Relaxed point defects in YNb2O5N (P1)

Each is one defect in a periodic cell, named by the atoms that it adds and removes. Nearby atoms may have rearranged, and its site needn't be the most stable one. Unless it was free, the lattice is the bulk crystal's, which may come from another functional.

N in place of one O atom (N33Nb64O159Y32, charge -1), relaxed in r2SCAN:
288
Lattice="10.6146 11.2644 -0.0025 15.6806 -5.704 0.0154 5.1715 -5.673 -14.8811" pbc="T T T"
O 19.893 -9.643 -13.682
O 6.837 -4.888 -13.678
O 12.081 -4.905 -13.671
O 17.327 -4.931 -13.676
O 22.572 -4.944 -13.676
O 9.46 -3.952 -13.69
O 14.71 -3.972 -13.683
O 19.955 -3.993 -13.689
O 25.204 -4.009 -13.684
O 12.144 0.744 -13.682
O 17.389 0.724 -13.677
O 22.629 0.702 -13.669
O 27.885 0.69 -13.663
O 25.254 1.641 -13.676
O 14.77 1.677 -13.693
O 20.015 1.66 -13.689
O 11.42 -7.584 -13.592
O 16.673 -7.619 -13.583
O 21.914 -7.628 -13.595
O 14.116 -6.882 -13.58
O 19.354 -6.912 -13.609
O 16.731 -1.961 -13.602
O 21.976 -1.978 -13.597
O 27.224 -1.993 -13.593
O 11.481 -1.938 -13.604
O 19.414 -1.264 -13.617
O 24.661 -1.28 -13.613
O 8.919 -1.226 -13.625
O 14.168 -1.244 -13.62
O 16.787 3.692 -13.603
O 14.226 4.404 -13.622
O 19.47 4.385 -13.619
Nb 20.452 -8.374 -12.454
Nb 10.024 -2.685 -12.46
Nb 15.272 -2.706 -12.457
Nb 20.515 -2.725 -12.457
Nb 25.764 -2.739 -12.453
Nb 15.329 2.945 -12.46
Nb 20.579 2.927 -12.457
Nb 15.206 -8.355 -12.45
Nb 17.949 -6.172 -12.372
Nb 23.198 -6.188 -12.368
Nb 12.708 -6.148 -12.361
Nb 28.508 -0.555 -12.362
Nb 12.77 -0.503 -12.375
Nb 18.019 -0.522 -12.373
Nb 23.265 -0.538 -12.368
Nb 18.076 5.13 -12.373
N 18.818 -7.941 -11.355
N 8.383 -2.253 -11.374
N 13.631 -2.271 -11.368
N 18.878 -2.291 -11.364
N 24.125 -2.31 -11.362
O 11.023 -0.855 -11.352
N 13.691 3.377 -11.37
N 18.938 3.359 -11.366
O 10.958 -6.508 -11.336
O 16.21 -6.524 -11.331
O 21.455 -6.544 -11.341
O 16.272 -0.873 -11.347
O 21.517 -0.894 -11.342
O 26.762 -0.911 -11.336
N 24.181 3.343 -11.35
O 16.328 4.775 -11.349
N 8.37 -5.075 -11.092
N 13.617 -5.09 -11.079
N 18.861 -5.112 -11.086
O 5.755 -3.661 -11.109
O 11.003 -3.677 -11.102
O 16.25 -3.697 -11.096
O 21.495 -3.716 -11.1
N 18.925 0.538 -11.089
N 24.169 0.52 -11.08
N 8.428 0.575 -11.103
N 13.678 0.558 -11.094
O 21.555 1.935 -11.096
O 26.803 1.918 -11.089
O 11.064 1.974 -11.111
O 16.312 1.954 -11.103
N 13.736 6.208 -11.095
Nb 7.493 -3.309 -10.051
Nb 17.927 -8.994 -10.033
Nb 9.996 -5.505 -9.955
Nb 20.487 -5.549 -9.956
Nb 23.233 -3.366 -10.04
Nb 12.743 -3.327 -10.043
Nb 17.988 -3.35 -10.039
Nb 10.055 0.143 -9.968
Nb 15.306 0.125 -9.964
Nb 20.554 0.105 -9.958
Nb 25.797 0.089 -9.952
Nb 12.8 2.322 -10.046
Nb 18.051 2.304 -10.042
Nb 23.294 2.286 -10.033
Nb 15.363 5.777 -9.965
Nb 15.244 -5.527 -9.949
O 11.47 -4.762 -8.857
O 21.962 -4.801 -8.859
O 11.528 0.888 -8.868
O 16.778 0.868 -8.859
O 16.837 6.52 -8.865
O 17.297 -7.733 -8.774
O 16.718 -4.782 -8.849
O 14.14 -4.064 -8.811
O 19.386 -4.09 -8.811
O 8.891 -4.047 -8.822
O 12.111 -2.063 -8.792
O 17.357 -2.088 -8.783
O 22.602 -2.105 -8.782
O 6.861 -2.05 -8.795
O 19.977 -1.16 -8.751
O 9.483 -1.123 -8.764
O 14.736 -1.141 -8.757
O 22.022 0.848 -8.85
O 27.27 0.833 -8.848
O 24.694 1.544 -8.806
O 8.954 1.602 -8.831
O 14.202 1.583 -8.822
O 19.449 1.563 -8.815
O 22.662 3.549 -8.776
O 12.167 3.583 -8.79
O 17.416 3.565 -8.788
O 14.791 4.511 -8.758
O 20.036 4.493 -8.751
O 14.261 7.232 -8.822
O 14.668 -6.787 -8.738
O 19.917 -6.81 -8.743
O 25.224 -1.177 -8.744
Y 18.168 -5.958 -7.464
Y 12.91 -5.932 -7.463
Y 15.671 -2.954 -7.503
Y 20.919 -2.976 -7.508
Y 5.187 -2.918 -7.51
Y 10.431 -2.933 -7.511
Y 7.728 -0.275 -7.49
Y 12.981 -0.29 -7.487
Y 18.224 -0.311 -7.48
Y 23.47 -0.335 -7.471
Y 10.478 2.715 -7.512
Y 15.735 2.7 -7.513
Y 20.983 2.686 -7.506
Y 26.229 2.666 -7.506
Y 18.28 5.346 -7.48
Y 13.034 5.36 -7.487
O 3.442 -2.076 -6.275
O 8.691 -2.091 -6.279
O 13.942 -2.103 -6.267
O 19.184 -2.13 -6.264
O 8.742 3.549 -6.265
O 13.999 3.545 -6.274
O 19.241 3.521 -6.269
O 24.489 3.505 -6.263
N 16.502 -6.889 -6.165
N 21.806 -1.259 -6.169
N 6.075 -1.207 -6.182
N 11.325 -1.219 -6.198
N 16.569 -1.24 -6.173
N 11.375 4.431 -6.18
N 16.623 4.41 -6.175
N 21.865 4.4 -6.164
O 19.656 -4.853 -6.066
O 9.149 -4.815 -6.102
O 14.395 -4.824 -6.077
N 11.813 -4.123 -6.104
N 17.063 -4.15 -6.103
O 9.22 0.841 -6.114
O 14.465 0.823 -6.094
O 19.704 0.799 -6.086
O 24.948 0.783 -6.081
N 6.624 1.534 -6.132
N 11.882 1.528 -6.125
N 17.122 1.5 -6.111
N 22.366 1.482 -6.105
O 14.515 6.47 -6.095
N 17.185 7.144 -6.109
N 11.93 7.169 -6.116
Nb 15.966 -5.567 -5.084
Nb 7.999 -3.357 -5.117
Nb 13.224 -3.358 -5.103
Nb 18.491 -3.412 -5.121
Nb 5.573 0.105 -5.073
Nb 10.791 0.091 -5.103
Nb 16.035 0.078 -5.089
Nb 21.28 0.06 -5.084
Nb 18.542 2.246 -5.125
Nb 23.786 2.231 -5.121
Nb 8.042 2.255 -5.127
Nb 13.295 2.266 -5.133
Nb 10.845 5.749 -5.095
Nb 16.096 5.735 -5.094
Nb 21.337 5.732 -5.085
Nb 13.354 7.917 -5.132
O 12.417 -5.225 -3.815
O 17.65 -5.244 -3.808
O 9.679 -3.703 -3.818
O 14.961 -3.71 -3.796
O 20.203 -3.732 -3.787
O 7.245 0.425 -3.849
O 12.481 0.436 -3.832
O 17.723 0.402 -3.817
O 22.965 0.387 -3.812
O 15.019 1.942 -3.808
O 20.26 1.92 -3.798
O 25.503 1.905 -3.794
O 9.782 1.969 -3.818
O 17.772 6.045 -3.815
O 12.529 6.073 -3.822
O 15.059 7.587 -3.807
O 7.144 -2.379 -3.587
O 12.457 -2.357 -3.573
O 17.682 -2.408 -3.567
O 9.843 -0.874 -3.579
O 17.733 3.239 -3.571
O 22.979 3.225 -3.566
O 7.241 3.281 -3.577
O 12.488 3.267 -3.577
O 12.535 8.913 -3.581
O 4.569 -0.886 -3.528
O 15.103 -0.918 -3.514
O 20.338 -0.935 -3.51
O 15.148 4.735 -3.516
O 20.398 4.714 -3.511
O 25.637 4.698 -3.511
O 9.902 4.758 -3.52
Nb 5.519 2.948 -2.555
Nb 10.761 2.934 -2.554
Nb 10.813 8.584 -2.555
Nb 16.057 8.569 -2.553
Nb 10.621 -2.704 -2.491
Nb 15.953 -2.739 -2.543
Nb 13.385 -0.586 -2.51
Nb 18.644 -0.586 -2.484
Nb 2.891 -0.528 -2.493
Nb 16.005 2.914 -2.549
Nb 21.253 2.896 -2.544
Nb 8.208 5.104 -2.496
Nb 13.454 5.085 -2.493
Nb 18.702 5.064 -2.49
Nb 23.943 5.056 -2.483
Nb 8.187 -0.576 -2.437
N 9.253 -1.976 -1.358
O 6.615 -1.256 -1.383
O 11.938 -1.305 -1.353
O 17.172 -1.31 -1.359
O 9.336 3.656 -1.353
O 17.224 4.335 -1.365
O 22.474 4.315 -1.359
O 6.735 4.378 -1.371
O 11.98 4.357 -1.368
O 14.615 9.278 -1.356
O 12.028 10.008 -1.372
O 13.908 -4.952 -1.255
O 11.301 -4.009 -1.298
O 16.529 -4 -1.289
O 14.534 -2.024 -1.345
O 19.769 -2.037 -1.341
O 3.453 0.74 -1.267
O 13.943 0.687 -1.272
O 19.199 0.685 -1.259
O 8.703 0.767 -1.264
O 16.58 1.65 -1.299
O 21.828 1.632 -1.293
O 6.082 1.694 -1.294
O 11.335 1.668 -1.307
O 14.577 3.628 -1.35
O 19.826 3.607 -1.345
O 25.069 3.593 -1.341
O 19.248 6.322 -1.253
O 8.763 6.373 -1.269
O 14.005 6.351 -1.263
O 11.391 7.32 -1.305
O 16.63 7.301 -1.303
Y 12.963 -3.12 -0.032
Y 5.216 -0.106 -0.013
Y 10.452 -0.144 -0.034
Y 15.706 -0.149 -0.02
Y 13.03 2.52 -0.023
Y 18.278 2.515 -0.013
Y 2.541 2.572 -0.022
Y 7.791 2.553 -0.018
Y 5.284 5.54 -0.021
Y 10.531 5.522 -0.018
Y 15.777 5.505 -0.015
Y 21.029 5.502 -0.017
Y 7.845 8.203 -0.023
Y 13.088 8.184 -0.019
Y 18.33 8.174 -0.026
Y 10.591 11.175 -0.018
